Relaxed crystal structures

Pb2VTcO6 (P4/mbm), relaxed in r2SCAN:
{"group": "P4/mbm", "cell": {"a": 5.613, "c": 7.738}, "sites": [["Pb", "4f", 0, 0.5, 0.2351], ["V", "2a", 0, 0, 0], ["Tc", "2b", 0, 0, 0.5], ["O", "4e", 0, 0, 0.2404], ["O", "4g", 0.2217, 0.7217, 0], ["O", "4h", 0.2605, 0.7605, 0.5]]}

Pb2VTcO6 (P4/mbm), relaxed in r2SCAN+U:
{"group": "P4/mbm", "cell": {"a": 5.615, "c": 7.742}, "sites": [["Pb", "4f", 0, 0.5, 0.2355], ["V", "2a", 0, 0, 0], ["Tc", "2b", 0, 0, 0.5], ["O", "4e", 0, 0, 0.2405], ["O", "4g", 0.22, 0.72, 0], ["O", "4h", 0.2603, 0.7603, 0.5]]}

Pb2VTcO6 (P4/nbm), relaxed in r2SCAN+U:
{"group": "P4/nbm", "origin": 1, "cell": {"a": 5.617, "c": 15.484}, "sites": [["Pb", "2c", 0, 0.5, 0], ["Pb", "2d", 0, 0.5, 0.5], ["Pb", "4h", 0, 0.5, 0.2347], ["V", "4g", 0, 0, 0.1231], ["Tc", "4g", 0, 0, 0.3714], ["O", "2a", 0, 0, 0], ["O", "2b", 0, 0, 0.5], ["O", "4g", 0, 0, 0.2422], ["O", "8m", 0.2336, 0.7336, 0.1227], ["O", "8m", 0.2744, 0.7744, 0.3725]]}

Pb2VTcO6 (C2/m), relaxed in r2SCAN+U:
{"group": "C2/m", "cell": {"a": 7.654, "b": 8.017, "c": 5.517, "beta": 133.8}, "sites": [["Pb", "4g", 0, 0.2431, 0], ["V", "2c", 0, 0, 0.5], ["Tc", "2d", 0, 0.5, 0.5], ["O", "4h", 0, 0.2497, 0.5], ["O", "4i", 0.2198, 0, 0.9992], ["O", "4i", 0.2636, 0, 0.5438]]}

Pb2VTcO6 (Cc), relaxed in r2SCAN+U:
{"group": "Cc", "cell": {"a": 10.364, "b": 10.119, "c": 7.246, "beta": 134.25}, "sites": [["Pb", "4a", 0, 0.0016, 0], ["Pb", "4a", 0.2301, 0.2572, 0.9728], ["V", "4a", 0.2449, 0.2629, 0.496], ["Tc", "4a", 0.4698, 0, 0.9763], ["O", "4a", 0.1589, 0.3699, 0.6018], ["O", "4a", 0.1589, 0.3733, 0.236], ["O", "4a", 0.2716, 0.1264, 0.7182], ["O", "4a", 0.2726, 0.1258, 0.3467], ["O", "4a", 0.4634, 0.3159, 0.7183], ["O", "4a", 0.4692, 0.0796, 0.2263]]}
